Relaxed structures from a DFT study of the aqueous cleavage of the Si-N bond of Si(NH2)3-NHBH2 (a cluster model of SiBN) by HF2⁻; 3 further explicit waters

They can include metastable forms and fragments. Learned potentials proposed many of the starting structures.

The reactants' complex (1 B, 2 F, 16 H, 4 N, 3 O and 1 Si atoms, charge -1, singlet), relaxed in B3LYP-D4 in a continuum of water:
27
pbc="F F F"
B 2.408 -1.891 -0.249
N 1.666 -1.017 -1.062
Si 0.722 0.378 -0.639
N -0.623 0.415 -1.653
N 1.452 1.923 -0.654
N 0.309 0.124 1.102
F -1.569 1.832 1.855
F -1.157 -2.049 1.3
O -3.151 -0.263 1.394
O -1.071 -3.12 -1.058
O -0.771 3.697 0.201
H 3.056 -2.774 -0.757
H 2.392 -1.757 0.951
H 1.745 -1.176 -2.069
H -1.099 -0.439 -1.937
H -1.233 1.227 -1.699
H 1.753 2.295 -1.556
H 2.157 2.137 0.052
H 1.119 0.128 1.732
H -0.376 0.864 1.446
H -0.201 -0.804 1.233
H -2.467 -0.975 1.355
H -2.624 0.556 1.569
H -1.102 -2.711 -0.147
H -0.203 -2.864 -1.404
H -1.139 3.042 0.853
H 0.009 3.223 -0.158

The products' complex (1 B, 2 F, 16 H, 4 N, 3 O and 1 Si atoms, charge -1, singlet), relaxed in B3LYP-D4 in a continuum of water:
27
pbc="F F F"
B -0.768 3.298 -1.879
N -0.102 2.584 -0.894
Si -0.088 -0.918 1.074
N 0.009 -1.372 -0.628
N 1.002 0.308 1.706
N -1.309 -1.697 2.075
F 1.07 -2.153 1.476
F -1.24 0.338 0.636
O -2.678 -3.53 0.473
O 1.543 0.198 -2.317
O 3.069 1.013 -0.073
H -0.214 4.221 -2.433
H -1.899 2.984 -2.179
H 0.843 2.805 -0.592
H 1.012 -0.378 -1.685
H -0.854 -1.229 -1.153
H 0.575 1.194 1.971
H -0.517 1.803 -0.381
H -0.959 -2.28 2.833
H 2.335 0.777 0.559
H -2.269 -3.464 -0.403
H -2.177 -2.865 1.032
H -2.05 -1.095 2.43
H 1.022 1.016 -2.365
H 1.616 -0.003 2.458
H 0.341 -2.32 -0.8
H 2.686 0.765 -0.942

An intermediate (1 B, 2 F, 16 H, 4 N, 3 O and 1 Si atoms, charge -1, singlet), relaxed in B3LYP-D4 in a continuum of water:
27
pbc="F F F"
B -1.828 2.983 1.445
N -1.33 2.555 0.213
Si -0.421 1.147 -0.388
N -1.315 -0.182 -1.088
N 1.317 1.121 -0.2
N -0.553 0.223 1.363
F -0.264 1.879 -1.942
F 1.834 -3.285 -0.63
O 3.014 -0.989 -1.178
O 0.723 -2.386 1.498
O -0.067 -2.486 -2.274
H -2.406 4.048 1.516
H -1.699 2.326 2.451
H -1.499 3.214 -0.547
H -1.949 -0.717 -0.497
H -1.783 0.031 -1.967
H 1.71 1.11 0.739
H 1.82 1.808 -0.76
H -1.521 0.069 1.656
H 2.598 -1.866 -0.975
H -0.097 -0.711 1.337
H -0.112 0.744 2.125
H 2.358 -0.322 -0.861
H 1.15 -2.77 0.673
H 0.088 -3.055 1.791
H 0.644 -2.817 -1.667
H -0.412 -1.672 -1.833

An intermediate (1 B, 2 F, 16 H, 4 N, 3 O and 1 Si atoms, charge -1, singlet), relaxed in B3LYP-D4 in a continuum of water:
27
pbc="F F F"
B 1.664 -2.203 0.567
N 1.035 -1.496 -0.448
Si -0.426 -0.387 -0.419
N -0.075 0.333 -1.981
N -1.624 -1.664 -0.248
N 0.04 0.466 1.047
F -1.944 0.812 -0.406
F -1.803 3.193 -0.405
O 1.608 2.735 0.92
O 1.734 2.505 -1.869
O -1.692 -2.365 2.463
H 1.317 -2.069 1.724
H 2.578 -2.966 0.321
H 1.397 -1.696 -1.381
H 0.453 -0.241 -2.638
H -0.863 0.751 -2.472
H -2.58 -1.435 -0.514
H -1.366 -2.561 -0.657
H 1.014 1.921 0.943
H -0.739 0.823 1.598
H -1.842 2.202 -0.403
H 1.041 3.466 1.207
H 0.641 -0.08 1.664
H 1.769 2.706 -0.908
H 1.095 1.744 -1.909
H -1.677 -2.099 1.498
H -0.754 -2.393 2.707
